Relaxed structures: P3221 SiO2(10-10) on C2/m AlNbO4(20-1)

3 cells of SiO2(10-10) on 3 of AlNbO4(20-1), with [1-21-3] along [1-12]; the film is strained by +5.0% and +0.7% in the plane and −1.3% along its normal. The learned potential PET-MAD placed the film on the substrate, for up to three pairs of terminations. DFT then relaxed up to 6 Å on each side of the interface, with the rest of the substrate held and the rest of the film rigid, and the same atoms of each slab alone.

The interface (24 Al, 24 Nb, 186 O and 45 Si atoms), relaxed in r2SCAN+rVV10:
279
Lattice="-1.8774 7.3836 0 -11.2646 0 0 0 0 56" pbc="T T F"
O -11.264 5.112 6.789
O -7.509 5.112 6.789
O -3.754 5.112 6.789
Nb -9.386 5.038 7.508
Nb -5.631 5.038 7.508
Nb -1.876 5.038 7.508
O -9.387 3.496 8.404
O -5.632 3.496 8.404
O -1.877 3.496 8.404
O -9.39 6.371 8.67
O -5.635 6.371 8.67
O -1.881 6.371 8.67
O -11.265 1.669 9.337
O -7.51 1.669 9.337
O -3.755 1.669 9.337
Al -9.387 2.072 9.557
Al -5.632 2.072 9.557
Al -1.877 2.072 9.557
Al -11.264 0.053 10.237
Al -7.509 0.053 10.237
Al -3.754 0.053 10.237
O -9.387 0.377 10.436
O -5.632 0.377 10.436
O -1.877 0.377 10.436
O -9.387 2.94 11.145
O -5.633 2.94 11.145
O -1.878 2.94 11.145
O -9.388 5.833 11.19
O -5.633 5.833 11.19
O -1.878 5.833 11.19
O -11.265 0.974 12.028
O -7.51 0.974 12.028
O -3.755 0.974 12.028
Nb -9.387 4.42 12.286
Nb -5.632 4.42 12.286
Nb -1.877 4.42 12.286
Nb -9.388 1.071 12.577
Nb -5.633 1.071 12.577
Nb -1.878 1.071 12.577
O -11.265 4.503 12.847
O -7.51 4.503 12.847
O -3.755 4.503 12.847
O -9.387 2.557 13.704
O -5.632 2.557 13.704
O -1.877 2.557 13.704
O -11.265 7.04 13.675
O -7.51 7.04 13.675
O -3.755 7.04 13.675
O -9.387 5.062 14.377
O -5.632 5.062 14.377
O -1.877 5.062 14.377
Al -11.265 5.431 14.553
Al -7.51 5.431 14.553
Al -3.755 5.431 14.553
Al -9.387 3.363 15.361
Al -5.632 3.363 15.361
Al -1.877 3.363 15.361
O -11.265 3.732 15.537
O -7.51 3.732 15.537
O -3.755 3.732 15.537
O -9.387 1.754 16.239
O -5.632 1.754 16.239
O -1.877 1.754 16.239
O -11.265 6.237 16.21
O -7.51 6.237 16.21
O -3.755 6.237 16.21
O -9.387 4.29 17.068
O -5.632 4.29 17.068
O -1.877 4.29 17.068
Nb -9.387 0.342 17.343
Nb -5.632 0.342 17.343
Nb -1.877 0.342 17.343
Nb -11.265 4.408 17.62
Nb -7.51 4.408 17.62
Nb -3.755 4.408 17.62
O -11.265 0.459 17.896
O -7.51 0.459 17.896
O -3.755 0.459 17.896
O -11.265 2.995 18.724
O -7.51 2.995 18.724
O -3.755 2.995 18.724
O -11.265 5.896 18.753
O -7.51 5.896 18.753
O -3.755 5.896 18.753
O -9.387 1.018 19.426
O -5.632 1.018 19.426
O -1.877 1.018 19.426
Al -11.265 1.387 19.602
Al -7.51 1.387 19.602
Al -3.755 1.387 19.602
Al -11.265 6.702 20.41
Al -7.51 6.702 20.41
Al -3.755 6.702 20.41
O -9.387 7.071 20.587
O -5.632 7.071 20.587
O -1.877 7.071 20.587
O -11.265 2.193 21.26
O -7.51 2.193 21.26
O -3.755 2.193 21.26
O -11.265 5.094 21.289
O -7.51 5.094 21.289
O -3.755 5.094 21.289
O -5.63 0.249 22.11
O -1.888 0.239 22.123
O -9.382 0.253 22.113
Nb -11.262 3.676 22.382
Nb -7.491 3.687 22.398
Nb -3.769 3.683 22.389
Nb -11.263 0.319 22.659
Nb -7.508 0.361 22.666
Nb -3.761 0.361 22.673
O -1.888 3.741 22.912
O -9.371 3.773 22.93
O -5.632 3.83 22.966
O -9.38 6.308 23.73
O -1.869 6.257 23.705
O -11.263 1.774 23.824
O -7.477 1.841 23.83
O -3.792 1.839 23.828
O -5.658 6.353 23.805
O -11.275 4.314 24.436
O -3.723 4.394 24.509
O -7.527 4.439 24.567
Al -9.432 4.681 24.675
Al -1.841 4.656 24.667
Al -5.588 4.805 24.799
Al -11.248 2.598 25.428
Al -7.516 2.732 25.417
Al -3.775 2.743 25.404
O -9.408 3.079 25.619
O -1.852 3.062 25.634
O -5.651 3.198 25.669
O -9.814 5.724 26.173
O -1.71 5.78 26.191
O -5.103 5.951 26.34
O -11.143 1.099 26.547
O -7.549 1.298 26.567
O -3.886 1.422 26.604
O -7.468 6.682 27.24
Nb -9.261 7.021 27.235
Nb -1.927 6.933 27.477
Nb -5.559 7.272 27.471
O -1.86 0.711 28.282
O -11.288 6.824 28.387
O -2.993 5.528 28.516
O -8.327 3.192 29.161
O -11.213 2.175 29.333
O -5.227 4.104 29.288
O -6.244 7.312 29.368
Si -1.601 1.775 29.52
O -9.002 6.894 29.484
O -2.616 3.099 29.636
Si -3.594 4.493 29.59
Si -6.803 3.747 29.801
Si -9.654 2.452 29.911
Si -10.637 6.939 29.883
Si -7.447 6.729 30.221
O -9.134 0.999 30.453
O -7.283 5.143 30.475
O -6.516 2.471 30.717
O -1.864 0.81 30.834
O -11.01 5.728 30.861
O -3.494 5.407 31.001
O -9.963 3.294 31.234
O -5.661 0.177 31.611
Si -3.509 6.868 31.773
Si -10.433 4.644 31.936
Si -5.906 1.738 31.992
O -4.607 2.549 32.498
O -2.108 7.313 32.504
O -9.106 5.262 32.571
O -11.541 4.282 33.036
O -4.607 6.678 32.98
O -7.047 1.801 33.115
O -9.213 0.388 33.674
O -2.325 2.828 33.703
O -6.71 5.276 33.712
Si -10.819 0.444 33.88
Si -3.915 2.93 33.913
Si -8.296 5.412 33.943
Si -7.739 0.827 34.179
Si -0.856 3.288 34.179
Si -5.236 5.75 34.179
O -11.203 1.969 34.421
O -4.319 4.43 34.421
O -8.7 6.892 34.421
O -4.379 1.778 34.961
O -8.76 4.24 34.961
O -1.876 6.701 34.961
O -7.877 1.718 35.522
O -12.258 4.179 35.522
O -5.374 6.64 35.522
Si -3.813 0.749 36.078
Si -8.194 3.21 36.078
Si -12.574 5.671 36.078
O -2.459 1.403 36.673
O -6.839 3.865 36.673
O -11.22 6.326 36.673
O -4.919 0.585 37.233
O -9.3 3.046 37.233
O -2.416 5.507 37.233
O -11.398 1.59 37.857
O -4.514 4.051 37.857
O -8.894 6.513 37.857
Si -1.728 1.704 38.081
Si -6.109 4.165 38.081
Si -10.489 6.626 38.081
Si -9.93 2.058 38.347
Si -3.046 4.519 38.347
Si -7.426 6.98 38.347
O -9.013 0.739 38.588
O -2.129 3.2 38.588
O -6.509 5.661 38.588
O -2.189 0.548 39.128
O -6.57 3.009 39.128
O -10.95 5.47 39.128
O -5.687 0.487 39.69
O -10.068 2.948 39.69
O -3.184 5.409 39.69
Si -6.003 1.98 40.245
Si -10.384 4.441 40.245
Si -3.5 6.902 40.245
O -0.268 0.173 40.841
O -4.649 2.634 40.841
O -9.03 5.095 40.841
O -7.11 1.815 41.401
O -11.49 4.277 41.401
O -4.606 6.738 41.401
O -9.207 0.36 42.025
O -2.323 2.821 42.025
O -6.704 5.282 42.025
Si -10.802 0.473 42.249
Si -3.918 2.934 42.249
Si -8.299 5.396 42.249
Si -7.739 0.827 42.515
Si -0.856 3.288 42.515
Si -5.236 5.75 42.515
O -11.203 1.969 42.756
O -4.319 4.43 42.756
O -8.7 6.892 42.756
O -4.379 1.778 43.296
O -8.76 4.24 43.296
O -1.876 6.701 43.296
O -7.866 1.729 43.855
O -12.246 4.19 43.855
O -5.362 6.651 43.855
Si -3.791 0.759 44.409
Si -8.172 3.22 44.409
Si -12.553 5.682 44.409
O -2.439 1.433 44.989
O -6.82 3.894 44.989
O -11.2 6.355 44.989
O -4.865 0.614 45.6
O -9.246 3.075 45.6
O -2.362 5.537 45.6
O -11.397 1.708 46.167
O -4.513 4.17 46.167
O -8.894 6.631 46.167
Si -1.726 1.767 46.397
Si -6.106 4.229 46.397
Si -10.487 6.69 46.397
Si -9.931 2.106 46.705
Si -3.047 4.567 46.705
Si -7.428 7.028 46.705
O -9.059 0.764 46.926
O -2.176 3.226 46.926
O -6.556 5.687 46.926
O -2.098 0.549 47.429
O -6.479 3.01 47.429
O -10.859 5.471 47.429
O -5.665 0.568 48.037
O -10.046 3.03 48.037
O -3.162 5.491 48.037
Si -5.446 2.133 48.32
Si -9.826 4.594 48.32
Si -2.942 7.056 48.32
O -11.257 0.278 49.197
O -4.373 2.739 49.197
O -8.754 5.2 49.197

The strained slab of P3221 SiO2(10-10) alone (90 O and 45 Si atoms), relaxed in r2SCAN+rVV10:
135
Lattice="-1.8774 7.3836 0 -11.2646 0 0 0 0 34.56" pbc="T T F"
O -3.095 5.361 6.825
O -8.413 3.194 7.701
O -11.331 2.406 7.928
O -5.328 4.038 7.884
O -6.136 7.368 7.87
Si -3.747 4.655 8.008
O -8.905 7.005 8.075
Si -9.689 2.457 8.409
O -2.701 3.228 8.432
Si -6.861 3.785 8.397
Si -1.579 2.155 8.492
O -9.385 0.835 8.611
Si -7.278 6.803 8.708
Si -10.322 6.963 8.692
O -7.363 5.179 9.027
O -1.833 0.849 9.34
O -6.697 2.492 9.343
O -10.899 5.655 9.379
O -3.607 5.504 9.484
O -9.926 3.13 9.858
O -5.664 0.19 10.173
Si -3.548 6.878 10.309
Si -5.921 1.742 10.525
Si -10.368 4.537 10.496
O -4.629 2.574 11.035
O -2.139 7.343 11.04
O -9.092 5.213 11.134
O -11.541 4.243 11.545
O -4.609 6.711 11.552
O -7.037 1.798 11.691
O -9.219 0.385 12.19
O -2.329 2.83 12.24
O -6.706 5.263 12.264
Si -10.831 0.439 12.422
Si -3.93 2.924 12.449
Si -8.282 5.409 12.502
Si -7.742 0.822 12.726
Si -0.858 3.283 12.726
Si -5.239 5.744 12.726
O -11.206 1.964 12.968
O -4.322 4.425 12.968
O -8.702 6.887 12.968
O -4.382 1.773 13.508
O -8.763 4.234 13.508
O -1.879 6.696 13.508
O -7.88 1.712 14.069
O -12.261 4.174 14.069
O -5.377 6.635 14.069
Si -3.816 0.744 14.625
Si -8.196 3.205 14.625
Si -12.577 5.666 14.625
O -2.461 1.398 15.221
O -6.842 3.859 15.221
O -11.223 6.321 15.221
O -4.922 0.58 15.781
O -9.303 3.041 15.781
O -2.419 5.502 15.781
O -11.4 1.585 16.405
O -4.516 4.046 16.405
O -8.897 6.508 16.405
Si -1.731 1.699 16.628
Si -6.111 4.16 16.628
Si -10.492 6.621 16.628
Si -9.932 2.053 16.894
Si -3.048 4.514 16.894
Si -7.429 6.975 16.894
O -9.015 0.734 17.136
O -2.131 3.195 17.136
O -6.512 5.656 17.136
O -2.192 0.543 17.675
O -6.572 3.004 17.675
O -10.953 5.465 17.675
O -5.69 0.482 18.237
O -10.07 2.943 18.237
O -3.186 5.404 18.237
Si -6.006 1.974 18.793
Si -10.387 4.436 18.793
Si -3.503 6.897 18.793
O -0.271 0.168 19.388
O -4.652 2.629 19.388
O -9.032 5.09 19.388
O -7.112 1.81 19.948
O -11.493 4.272 19.948
O -4.609 6.733 19.948
O -9.21 0.355 20.572
O -2.326 2.816 20.572
O -6.707 5.277 20.572
Si -10.805 0.468 20.796
Si -3.921 2.929 20.796
Si -8.302 5.39 20.796
Si -7.742 0.822 21.062
Si -0.858 3.283 21.062
Si -5.239 5.744 21.062
O -11.206 1.964 21.303
O -4.322 4.425 21.303
O -8.702 6.887 21.303
O -4.382 1.773 21.843
O -8.763 4.234 21.843
O -1.879 6.696 21.843
O -7.868 1.724 22.402
O -12.249 4.185 22.402
O -5.365 6.646 22.402
Si -3.794 0.754 22.956
Si -8.175 3.215 22.956
Si -12.555 5.677 22.956
O -2.442 1.428 23.536
O -6.822 3.889 23.536
O -11.203 6.35 23.536
O -4.868 0.609 24.148
O -9.248 3.07 24.148
O -2.364 5.532 24.148
O -11.399 1.703 24.714
O -4.516 4.165 24.714
O -8.896 6.626 24.714
Si -1.728 1.762 24.945
Si -6.109 4.223 24.945
Si -10.49 6.685 24.945
Si -9.934 2.1 25.252
Si -3.05 4.562 25.252
Si -7.43 7.023 25.252
O -9.062 0.759 25.473
O -2.178 3.221 25.473
O -6.559 5.682 25.473
O -2.101 0.544 25.976
O -6.481 3.005 25.976
O -10.862 5.466 25.976
O -5.668 0.563 26.584
O -10.049 3.025 26.584
O -3.165 5.486 26.584
Si -5.448 2.128 26.867
Si -9.829 4.589 26.867
Si -2.945 7.051 26.867
O -11.26 0.273 27.744
O -4.376 2.734 27.744
O -8.757 5.195 27.744

The interface (24 Al, 24 Nb, 186 O and 45 Si atoms), relaxed in r2SCAN+rVV10:
279
Lattice="-1.8774 7.3836 0 -11.2646 0 0 0 0 56" pbc="T T F"
O -11.264 5.112 6.691
O -7.509 5.112 6.691
O -3.754 5.112 6.691
Nb -9.386 5.038 7.411
Nb -5.631 5.038 7.411
Nb -1.876 5.038 7.411
O -9.387 3.496 8.307
O -5.632 3.496 8.307
O -1.877 3.496 8.307
O -9.39 6.371 8.572
O -5.635 6.371 8.572
O -1.881 6.371 8.572
O -11.265 1.669 9.24
O -7.51 1.669 9.24
O -3.755 1.669 9.24
Al -9.387 2.072 9.46
Al -5.632 2.072 9.46
Al -1.877 2.072 9.46
Al -11.264 0.053 10.14
Al -7.509 0.053 10.14
Al -3.754 0.053 10.14
O -9.387 0.377 10.339
O -5.632 0.377 10.339
O -1.877 0.377 10.339
O -9.387 2.94 11.048
O -5.633 2.94 11.048
O -1.878 2.94 11.048
O -9.388 5.833 11.093
O -5.633 5.833 11.093
O -1.878 5.833 11.093
O -11.265 0.974 11.931
O -7.51 0.974 11.931
O -3.755 0.974 11.931
Nb -9.387 4.42 12.189
Nb -5.632 4.42 12.189
Nb -1.877 4.42 12.189
Nb -9.388 1.071 12.48
Nb -5.633 1.071 12.48
Nb -1.878 1.071 12.48
O -11.265 4.503 12.75
O -7.51 4.503 12.75
O -3.755 4.503 12.75
O -9.387 2.557 13.606
O -5.632 2.557 13.606
O -1.877 2.557 13.606
O -11.265 7.04 13.577
O -7.51 7.04 13.577
O -3.755 7.04 13.577
O -9.387 5.062 14.279
O -5.632 5.062 14.279
O -1.877 5.062 14.279
Al -11.265 5.431 14.456
Al -7.51 5.431 14.456
Al -3.755 5.431 14.456
Al -9.387 3.363 15.263
Al -5.632 3.363 15.263
Al -1.877 3.363 15.263
O -11.265 3.732 15.44
O -7.51 3.732 15.44
O -3.755 3.732 15.44
O -9.387 1.754 16.142
O -5.632 1.754 16.142
O -1.877 1.754 16.142
O -11.265 6.237 16.113
O -7.51 6.237 16.113
O -3.755 6.237 16.113
O -9.387 4.29 16.97
O -5.632 4.29 16.97
O -1.877 4.29 16.97
Nb -9.387 0.342 17.246
Nb -5.632 0.342 17.246
Nb -1.877 0.342 17.246
Nb -11.265 4.408 17.523
Nb -7.51 4.408 17.523
Nb -3.755 4.408 17.523
O -11.265 0.459 17.798
O -7.51 0.459 17.798
O -3.755 0.459 17.798
O -11.265 2.995 18.627
O -7.51 2.995 18.627
O -3.755 2.995 18.627
O -11.265 5.896 18.656
O -7.51 5.896 18.656
O -3.755 5.896 18.656
O -9.387 1.018 19.329
O -5.632 1.018 19.329
O -1.877 1.018 19.329
Al -11.265 1.387 19.505
Al -7.51 1.387 19.505
Al -3.755 1.387 19.505
Al -11.265 6.702 20.313
Al -7.51 6.702 20.313
Al -3.755 6.702 20.313
O -9.387 7.071 20.489
O -5.632 7.071 20.489
O -1.877 7.071 20.489
O -11.265 2.193 21.162
O -7.51 2.193 21.162
O -3.755 2.193 21.162
O -11.265 5.094 21.191
O -7.51 5.094 21.191
O -3.755 5.094 21.191
O -9.403 0.248 22.018
O -1.875 0.24 22.021
O -5.627 0.258 22.012
Nb -11.274 3.685 22.293
Nb -7.494 3.683 22.294
Nb -3.74 3.677 22.295
Nb -7.512 0.352 22.547
Nb -3.756 0.334 22.58
Nb -11.27 0.36 22.583
O -9.387 3.764 22.823
O -5.615 3.762 22.837
O -1.875 3.828 22.85
O -9.389 6.268 23.552
O -7.523 1.784 23.748
O -3.73 1.827 23.716
O -11.28 1.856 23.718
O -5.645 6.287 23.653
O -1.9 6.36 23.731
O -7.484 4.336 24.372
O -3.759 4.371 24.445
O -11.264 4.45 24.419
Al -9.351 4.704 24.544
Al -5.623 4.661 24.624
Al -1.893 4.759 24.669
Al -7.566 2.648 25.339
Al -3.721 2.659 25.34
Al -11.263 2.767 25.295
O -9.409 3.141 25.502
O -1.858 3.134 25.529
O -5.649 3.038 25.558
O -9.021 5.823 25.98
O -5.539 5.756 26.169
O -3.655 1.126 26.347
O -1.931 5.855 26.333
O -7.805 1.264 26.541
O -11.246 1.363 26.462
Nb -9.136 7.055 27.229
Nb -5.691 7.045 27.366
Nb -2.076 7.272 27.405
O -5.592 0.113 27.916
O -1.969 0.115 28.293
O -9.985 5.977 28.609
O -6.346 5.276 28.688
O -10.208 0.011 28.844
O -2.712 2.777 28.887
Si -2.326 1.411 29.453
Si -6.548 4.18 29.724
Si -11.1 6.399 29.673
O -7.84 3.297 30.041
O -3.567 0.509 30.101
O -12.006 5.21 30.272
O -1.036 1.313 30.467
O -5.431 3.88 30.803
O -10.325 7.096 30.908
O -10.094 2.636 31.221
O -5.84 0.126 31.36
O -3.183 5.136 31.37
Si -4.232 0.229 31.53
Si -8.545 2.939 31.504
Si -11.597 2.159 31.64
Si -1.594 4.933 31.61
Si -4.67 4.842 31.888
Si -7.339 0.18 31.97
O -1.227 3.436 32.096
O -5.543 6.188 32.095
O -7.771 1.727 32.254
O -8.325 4.285 32.382
O -3.842 1.445 32.533
O -12.447 6.028 32.739
O -11.46 1.189 32.916
O -4.675 3.945 33.224
O -9.212 6.597 33.289
Si -4.368 2.427 33.703
Si -8.814 5.071 33.717
Si -13.071 7.185 33.676
O -5.706 1.745 34.293
O -10.088 4.255 34.292
O -3.209 6.651 34.283
O -10.139 0.118 34.846
O -3.255 2.579 34.846
O -7.636 5.04 34.846
O -8.042 1.574 35.47
O -1.158 4.035 35.47
O -5.539 6.496 35.47
Si -6.447 1.46 35.694
Si -10.827 3.921 35.694
Si -3.943 6.383 35.694
Si -9.51 1.106 35.96
Si -2.626 3.567 35.96
Si -7.006 6.029 35.96
O -10.427 2.425 36.201
O -3.543 4.886 36.201
O -7.923 7.348 36.201
O -1.605 0.155 36.741
O -5.986 2.616 36.741
O -10.366 5.077 36.741
O -9.372 0.216 37.303
O -2.488 2.677 37.303
O -6.868 5.138 37.303
Si -2.171 1.184 37.858
Si -6.552 3.646 37.858
Si -10.933 6.107 37.858
O -3.526 0.53 38.454
O -7.906 2.991 38.454
O -12.287 5.452 38.454
O -1.065 1.348 39.014
O -5.446 3.81 39.014
O -9.826 6.271 39.014
O -5.851 0.343 39.638
O -10.232 2.804 39.638
O -3.348 5.265 39.638
Si -4.256 0.23 39.861
Si -8.637 2.691 39.861
Si -1.753 5.152 39.861
Si -11.7 2.337 40.127
Si -4.816 4.798 40.127
Si -9.197 7.259 40.127
O -8.236 1.195 40.369
O -1.352 3.656 40.369
O -5.733 6.117 40.369
O -3.795 1.385 40.909
O -8.176 3.847 40.909
O -12.557 6.308 40.909
O -11.562 1.446 41.47
O -4.678 3.908 41.47
O -9.059 6.369 41.47
Si -4.362 2.415 42.026
Si -8.742 4.876 42.026
Si -13.123 7.337 42.026
O -5.716 1.76 42.622
O -10.097 4.222 42.622
O -3.213 6.683 42.622
O -10.139 0.118 43.182
O -3.255 2.579 43.182
O -7.636 5.04 43.182
O -8.042 1.574 43.806
O -1.158 4.035 43.806
O -5.539 6.496 43.806
Si -6.447 1.46 44.029
Si -10.827 3.921 44.029
Si -3.943 6.383 44.029
Si -9.511 1.1 44.297
Si -2.627 3.561 44.297
Si -7.008 6.022 44.297
O -10.418 2.431 44.559
O -3.534 4.892 44.559
O -7.915 7.353 44.559
O -1.585 0.156 45.069
O -5.965 2.617 45.069
O -10.346 5.078 45.069
O -9.404 0.182 45.627
O -2.52 2.643 45.627
O -6.901 5.105 45.627
Si -2.197 1.161 46.188
Si -6.578 3.622 46.188
Si -10.959 6.083 46.188
O -3.452 0.402 46.828
O -7.833 2.863 46.828
O -12.213 5.324 46.828
O -1.02 1.391 47.311
O -5.401 3.852 47.311
O -9.781 6.313 47.311
O -9.923 2.167 48.15
O -3.039 4.629 48.15
O -7.42 7.09 48.15
Si -11.452 2.42 48.153
Si -4.568 4.881 48.153
Si -8.948 7.342 48.153
Si -3.977 0.263 48.408
Si -8.358 2.724 48.408
Si -1.474 5.186 48.408
O -7.669 1.226 48.832
O -12.05 3.688 48.832
O -5.166 6.149 48.832
O -3.752 1.483 49.297
O -8.133 3.944 49.297
O -12.514 6.405 49.297

The strained slab of P3221 SiO2(10-10) alone (90 O and 45 Si atoms), relaxed in r2SCAN+rVV10:
135
Lattice="-1.8774 7.3836 0 -11.2646 0 0 0 0 34.56" pbc="T T F"
O -6.981 5.12 7.06
O -9.627 0.52 7.464
O -2.898 3.086 7.739
Si -6.782 4.106 8.157
Si -11.233 6.677 8.302
Si -2.504 1.786 8.4
O -3.443 0.512 8.688
O -7.836 3.001 8.659
O -12.239 5.48 8.663
O -1.114 1.526 9.165
O -5.539 4.016 9.174
O -9.899 6.436 9.175
O -5.798 0.281 9.858
O -10.164 2.775 9.879
O -3.308 5.252 9.908
Si -4.212 0.227 10.087
Si -8.572 2.707 10.065
Si -1.717 5.16 10.066
Si -11.648 2.383 10.335
Si -4.794 4.841 10.342
Si -9.163 7.294 10.337
O -8.13 1.259 10.646
O -1.255 3.717 10.644
O -5.654 6.175 10.685
O -3.777 1.444 11.083
O -8.143 3.9 11.09
O -12.526 6.356 11.087
O -11.59 1.436 11.645
O -4.725 3.893 11.65
O -9.092 6.359 11.652
Si -4.367 2.43 12.228
Si -8.742 4.886 12.224
Si -13.122 7.348 12.222
O -5.706 1.747 12.823
O -10.087 4.214 12.823
O -3.203 6.679 12.824
O -10.14 0.132 13.384
O -3.256 2.593 13.384
O -7.637 5.054 13.384
O -8.043 1.588 14.008
O -1.159 4.049 14.008
O -5.539 6.51 14.008
Si -6.448 1.474 14.232
Si -10.828 3.935 14.232
Si -3.944 6.397 14.232
Si -9.511 1.12 14.498
Si -2.627 3.582 14.498
Si -7.007 6.043 14.498
O -10.428 2.439 14.739
O -3.544 4.901 14.739
O -7.924 7.362 14.739
O -1.606 0.169 15.279
O -5.986 2.63 15.279
O -10.367 5.091 15.279
O -9.373 0.23 15.84
O -2.489 2.691 15.84
O -6.869 5.152 15.84
Si -2.172 1.198 16.396
Si -6.553 3.66 16.396
Si -10.934 6.121 16.396
O -3.526 0.544 16.992
O -7.907 3.005 16.992
O -12.288 5.466 16.992
O -1.066 1.363 17.552
O -5.447 3.824 17.552
O -9.827 6.285 17.552
O -5.852 0.357 18.176
O -10.233 2.818 18.176
O -3.349 5.279 18.176
Si -4.257 0.244 18.399
Si -8.638 2.705 18.399
Si -1.754 5.166 18.399
Si -11.701 2.351 18.665
Si -4.817 4.812 18.665
Si -9.198 7.273 18.665
O -8.237 1.209 18.907
O -1.353 3.67 18.907
O -5.734 6.131 18.907
O -3.796 1.4 19.447
O -8.177 3.861 19.447
O -12.557 6.322 19.447
O -11.563 1.46 20.008
O -4.679 3.922 20.008
O -9.06 6.383 20.008
Si -4.362 2.429 20.564
Si -8.743 4.89 20.564
Si -13.124 7.351 20.564
O -5.717 1.775 21.16
O -10.097 4.236 21.16
O -3.214 6.697 21.16
O -10.14 0.132 21.72
O -3.256 2.593 21.72
O -7.637 5.054 21.72
O -8.043 1.588 22.343
O -1.159 4.049 22.343
O -5.539 6.51 22.343
Si -6.448 1.474 22.567
Si -10.828 3.935 22.567
Si -3.944 6.397 22.567
Si -9.512 1.114 22.835
Si -2.628 3.575 22.835
Si -7.009 6.036 22.835
O -10.419 2.445 23.097
O -3.535 4.906 23.097
O -7.916 7.367 23.097
O -1.585 0.17 23.607
O -5.966 2.631 23.607
O -10.347 5.092 23.607
O -9.405 0.196 24.165
O -2.521 2.658 24.165
O -6.902 5.119 24.165
Si -2.198 1.175 24.726
Si -6.579 3.636 24.726
Si -10.96 6.097 24.726
O -3.453 0.416 25.366
O -7.834 2.877 25.366
O -12.214 5.338 25.366
O -1.021 1.405 25.848
O -5.402 3.866 25.848
O -9.782 6.327 25.848
O -9.924 2.182 26.688
Si -11.453 2.434 26.691
O -3.04 4.643 26.688
Si -4.569 4.895 26.691
O -7.421 7.104 26.688
Si -8.949 7.356 26.691
Si -3.978 0.277 26.946
Si -8.359 2.739 26.946
Si -1.475 5.2 26.946
O -7.67 1.241 27.37
O -12.051 3.702 27.37
O -5.167 6.163 27.37
O -3.753 1.497 27.835
O -8.134 3.958 27.835
O -12.514 6.419 27.835
